Relaxed surfaces of Na2Sr2Cd15 (R-3m)

Miller indices refer to the conventional cell with roughly a = 10.3 Å, c = 15.0 Å. A slab's termination, or an adsorbate's site, needn't be the most stable one. Unless it was free, the lattice is the bulk crystal's, which may come from another functional.

A (0001) slab (45 Cd, 6 Na and 6 Sr atoms), relaxed in r2SCAN with the first 19 atoms held:
57
Lattice="10.3721 0 0 -5.186 8.9825 0 0 0 28.7463" pbc="T T F"
Sr 0 5.988 12.582
Cd 3.149 0 12.749
Cd 7.223 0 12.749
Cd -1.575 2.727 12.749
Cd 1.575 2.727 12.749
Cd -3.611 6.255 12.749
Cd 3.611 6.255 12.749
Sr 5.186 2.994 12.916
Na 0 0 14.216
Cd 5.186 0.084 15
Cd 2.666 4.449 15
Cd 7.706 4.449 15
Cd 0 2.994 15.19
Cd -2.593 7.485 15.19
Cd 2.593 7.485 15.19
Cd 2.666 1.539 15.38
Cd 7.706 1.539 15.38
Cd 5.186 5.905 15.38
Na 0 5.988 16.164
Sr 0 0 7.762
Cd 3.642 0.278 7.79
Cd 6.73 0.278 7.79
Cd 2.062 3.015 7.79
Cd 8.31 3.015 7.79
Cd 3.606 5.689 7.79
Cd 6.766 5.689 7.79
Sr 0 5.988 8.01
Na 5.186 2.994 8.645
Cd 0 3.056 10.041
Cd -2.54 7.455 10.041
Cd 2.54 7.455 10.041
Cd 2.652 1.531 10.304
Cd 7.72 1.531 10.304
Cd 5.186 5.92 10.304
Cd -2.541 4.521 10.531
Cd 2.541 4.521 10.531
Cd 0 8.922 10.531
Na 0 0 11.286
Sr 5.186 2.994 17.598
Cd -1.582 3.3 17.619
Cd 1.582 3.3 17.619
Cd -3.119 5.963 17.619
Cd 3.119 5.963 17.619
Cd -1.537 8.702 17.619
Cd 1.537 8.702 17.619
Sr 0 0 17.864
Cd 2.638 1.523 19.881
Cd 7.734 1.523 19.881
Cd 5.186 5.936 19.881
Cd 5.186 0.026 20.233
Cd 0 2.967 20.195
Cd 2.616 4.478 20.233
Cd 7.756 4.478 20.233
Cd -2.616 7.499 20.195
Cd 2.616 7.499 20.195
Na 0 5.988 21.506
Na 5.186 2.994 21.61

A (0001) slab (45 Cd, 6 Na and 6 Sr atoms), relaxed in r2SCAN with the first 19 atoms held:
57
Lattice="10.3721 0 0 -5.186 8.9825 0 0 0 29.262" pbc="T T F"
Cd 0 3.078 12.582
Cd -2.52 7.443 12.582
Cd 2.52 7.443 12.582
Cd 2.593 1.497 12.772
Cd 7.779 1.497 12.772
Cd 5.186 5.988 12.772
Cd -2.52 4.533 12.962
Cd 2.52 4.533 12.962
Cd 0 8.899 12.962
Na 0 0 13.746
Sr 0 5.988 15.046
Cd 3.149 0 15.213
Cd 7.223 0 15.213
Cd -1.575 2.727 15.213
Cd 1.575 2.727 15.213
Cd -3.611 6.255 15.213
Cd 3.611 6.255 15.213
Sr 5.186 2.994 15.38
Na 0 0 16.68
Na 5.186 2.994 6.278
Cd 2.594 1.498 7.723
Cd 7.778 1.498 7.723
Cd -2.576 4.501 7.695
Cd 2.576 4.501 7.695
Cd 5.186 5.987 7.723
Cd 0 8.962 7.695
Cd 0 3.034 8.053
Cd -2.559 7.466 8.053
Cd 2.559 7.466 8.053
Sr 0 0 10.093
Cd 3.623 0.244 10.332
Cd 6.749 0.244 10.332
Cd 2.023 3.015 10.332
Cd 8.349 3.015 10.332
Cd 3.586 5.723 10.332
Cd 6.786 5.723 10.332
Sr 0 5.988 10.292
Na 5.186 2.994 11.167
Cd 5.186 0.091 17.436
Cd 2.672 4.446 17.436
Cd 7.7 4.446 17.436
Cd 0 3.006 17.651
Cd -2.583 7.48 17.651
Cd 2.583 7.48 17.651
Cd 2.637 1.523 18.027
Cd 7.735 1.523 18.027
Cd 5.186 5.937 18.027
Na 0 5.988 18.787
Sr 5.186 2.994 19.951
Sr 0 0 20.186
Cd -1.519 3.385 20.198
Cd 1.519 3.385 20.198
Cd -3.014 5.974 20.198
Cd 3.014 5.974 20.198
Cd -1.495 8.606 20.198
Cd 1.495 8.606 20.198
Na 0 5.988 21.956

A (10-14) slab (60 Cd, 8 Na and 8 Sr atoms), relaxed in r2SCAN with the first 28 atoms held:
76
Lattice="10.3721 0 0 0 12.9335 0 0 0 28.3067" pbc="T T F"
Cd 2.593 2.308 11.756
Cd 7.779 2.308 11.756
Na 5.186 4.062 12.094
Cd 5.186 0.772 12.177
Sr 0 7.325 12.167
Cd 3.611 7.141 12.422
Cd 6.761 7.141 12.422
Cd 2.666 12.501 13.078
Cd 7.706 12.501 13.078
Cd 2.037 4.616 13.452
Cd 8.335 4.616 13.452
Cd 0 11.082 13.452
Cd 2.666 9.663 13.825
Cd 7.706 9.663 13.825
Cd 3.611 2.09 14.481
Cd 6.761 2.09 14.481
Sr 0 1.906 14.736
Cd 5.186 8.459 14.726
Na 5.186 5.169 14.81
Cd 2.593 6.923 15.147
Cd 7.779 6.923 15.147
Na 0 8.677 15.484
Cd 0 5.388 15.568
Sr 5.186 11.941 15.558
Cd 1.575 11.757 15.813
Cd 8.797 11.757 15.813
Cd 2.52 4.184 16.469
Cd 7.852 4.184 16.469
Na 5.186 8.487 7.359
Cd 3.666 5.323 7.814
Cd 6.706 5.323 7.814
Na 0 12.549 7.784
Sr 0 5.583 8.085
Cd 2.642 10.444 8.33
Cd 7.73 10.444 8.33
Cd 5.186 11.807 8.301
Cd 0 9.228 8.707
Cd 1.523 2.542 8.942
Sr 5.186 2.469 8.874
Cd 8.849 2.542 8.942
Cd 2.474 7.782 9.448
Cd 7.898 7.782 9.448
Cd 2.972 0.011 9.923
Cd 7.4 0.011 9.923
Cd 5.186 6.625 10.033
Cd 2.516 5.037 10.502
Cd 7.856 5.037 10.502
Na 0 0.414 11.123
Cd 1.584 10.393 11.094
Cd 8.788 10.393 11.094
Sr 5.186 10.131 11.306
Cd 0 3.771 11.411
Cd 3.11 9.296 16.813
Cd 7.262 9.296 16.813
Cd 5.186 2.858 17.029
Cd 2.666 1.305 17.157
Cd 7.706 1.305 17.157
Cd 1.497 6.859 17.768
Cd 8.875 6.859 17.768
Cd 0 0.129 17.95
Sr 5.186 6.512 18.141
Cd 2.711 11.632 18.708
Cd 7.661 11.632 18.708
Cd 5.186 10.054 18.939
Sr 0 3.897 18.966
Cd 3.585 3.528 19.471
Cd 6.788 3.528 19.471
Na 5.186 0.573 19.698
Cd 2.596 8.908 19.818
Cd 7.776 8.908 19.818
Cd 1.769 1.226 20.011
Cd 8.603 1.226 20.011
Cd 2.503 6.013 20.439
Cd 7.869 6.013 20.439
Cd 0 7.604 20.387
Na 0 10.946 20.563

A (10-11) slab (30 Cd, 4 Na and 4 Sr atoms), relaxed in r2SCAN with the first 13 atoms held:
38
Lattice="7.7262 0 0 -0.7643 7.6884 0 0 0 29.6376" pbc="T T F"
Cd 7.344 0.346 12.777
Cd 2.091 1.703 13.918
Cd 5.474 5.439 13.918
Sr 1.662 5.492 13.966
Cd 4.848 0.482 14.28
Cd 6.962 2.816 14.28
Cd 4.107 3.278 15.357
Na -0.602 7.541 15.839
Cd 3.099 0.692 16.606
Cd 1.35 3.027 16.606
Cd 6.58 4.536 16.606
Cd 4.084 6.046 16.606
Na 6.035 1.531 17.372
Na 2.271 4.94 7.107
Cd 4.901 2.558 8.132
Cd -0.361 3.768 8.831
Cd 3.177 7.675 8.831
Na 7.316 0.372 9.049
Cd 2.154 2.362 9.052
Cd 4.825 5.311 9.052
Cd 2.033 5.155 10.293
Cd 2.141 0.225 11.244
Cd 6.95 5.536 11.244
Sr 4.619 2.814 11.649
Cd 0.659 2.902 11.621
Cd 4.14 6.745 11.621
Cd 1.318 5.802 17.87
Cd 1.291 0.928 18.904
Cd 6.166 6.312 18.904
Cd -0.05 3.648 19.315
Sr 3.711 3.636 19.262
Cd 3.327 7.377 19.315
Cd 6.602 1.018 20.697
Sr 0.772 6.297 21.594
Cd 1.282 2.459 21.71
Cd 4.642 6.17 21.71
Cd 3.915 1.292 21.848
Cd 6.064 3.665 21.848
